Relaxed crystal structures

ScIn3S6 (R-3), no spin, relaxed in r2SCAN+rVV10:
{"group": "R-3", "cell": {"a": 6.55, "c": 35.148}, "sites": [["Sc", "6c", 0, 0, 0.3275], ["In", "6c", 0, 0, 0.1779], ["In", "6c", 0, 0, 0.0722], ["In", "6c", 0, 0, 0.4267], ["S", "18f", 0.7002, -0.0019, 0.1248], ["S", "18f", 0.6975, 0.0092, 0.6254]]}
